Relaxed crystal structures

NaAuO2 (P21/c), relaxed in r2SCAN:
{"group": "P2_1/c", "cell": {"a": 5.198, "b": 3.86, "c": 5.532, "beta": 93.9}, "sites": [["Na", "2a", 0, 0, 0], ["Au", "2d", 0.5, 0, 0.5], ["O", "4e", 0.2926, 0.2172, 0.7523]]}

BiAuO2 (R-3m), relaxed in r2SCAN:
{"group": "R-3m", "cell": {"a": 3.734, "c": 18.302}, "sites": [["Au", "3a", 0, 0, 0], ["Bi", "3b", 0, 0, 0.5], ["O", "6c", 0, 0, 0.1099]]}
